Relaxed structures: P42/mnm TaO2(100) on P42/mnm RuO2(100)

5 cells of TaO2(100) on 5 of RuO2(100), with [012] along [012]; the film is strained by +3.1% and −4.5% in the plane and +0.2% along its normal. The learned potential PET-MAD placed the film on the substrate, for up to three pairs of terminations. DFT then relaxed up to 6 Å on each side of the interface, with the rest of the substrate held and the rest of the film rigid, and the same atoms of each slab alone.

The strained slab of P42/mnm TaO2(100) alone (50 O and 25 Ta atoms), relaxed in r2SCAN+rVV10:
75
Lattice="-6.2205 4.4686 0 -3.1103 -8.9371 0 0 0 25.6" pbc="T T F"
O -6.811 0.339 6.53
O -1.926 1.026 6.511
O -4.975 -5.014 6.82
O -5.596 -2.267 6.831
O -6.224 3.218 6.993
Ta -5.179 -6.623 7.923
Ta -6.506 -0.937 7.939
Ta -1.389 -0.236 7.874
Ta -6.972 1.642 7.945
Ta -5.744 -3.756 7.963
O -7.302 -2.661 8.738
O -6.626 -5.37 8.797
O -1.759 -4.42 8.847
O -2.342 -1.791 8.767
O -2.973 0.887 8.891
O -3.765 -6.24 9.199
O -5.063 -0.846 9.227
O -4.421 -3.548 9.252
O -0.113 0.036 9.334
O -5.631 1.793 9.317
Ta -3.009 -4.662 10.394
Ta -8.614 -2.869 10.368
Ta -3.628 -1.953 10.375
Ta -4.249 0.691 10.41
Ta -4.879 3.414 10.386
O -7.127 -3.932 11.367
O -2.17 -3.059 11.391
O -7.775 -1.257 11.39
O -2.767 -0.413 11.394
O -3.425 2.304 11.405
O -3.729 -7.525 11.791
O -4.389 -4.85 11.769
O -4.98 -2.178 11.775
O -5.617 0.511 11.802
O -6.185 3.188 11.815
Ta -5.181 -6.435 12.848
Ta -5.803 -3.754 12.848
Ta -6.425 -1.073 12.848
Ta -1.449 -0.179 12.848
Ta -7.047 1.608 12.848
O -6.573 -5.331 13.948
O -1.596 -4.437 13.948
O -7.195 -2.65 13.948
O -2.218 -1.756 13.948
O -2.84 0.925 13.948
O -3.817 -6.238 14.316
O -4.439 -3.557 14.316
O -5.061 -0.876 14.316
O -0.085 0.018 14.316
O -5.683 1.805 14.316
Ta -2.987 -4.647 15.312
Ta -8.585 -2.859 15.312
Ta -3.609 -1.966 15.312
Ta -4.231 0.715 15.312
Ta -4.853 3.397 15.312
O -7.167 -3.955 16.427
O -2.191 -3.062 16.427
O -7.789 -1.274 16.427
O -2.813 -0.381 16.427
O -3.435 2.301 16.427
O -3.591 -7.519 16.938
O -4.213 -4.838 16.938
O -4.835 -2.157 16.938
O -5.457 0.524 16.938
O -6.079 3.206 16.938
Ta -5.159 -6.448 17.71
Ta -5.781 -3.767 17.71
Ta -6.403 -1.086 17.71
Ta -1.426 -0.192 17.71
Ta -7.025 1.595 17.71
O -5.799 -5.194 19.036
O -6.421 -2.512 19.036
O -1.444 -1.619 19.036
O -7.043 0.169 19.036
O -2.066 1.062 19.036
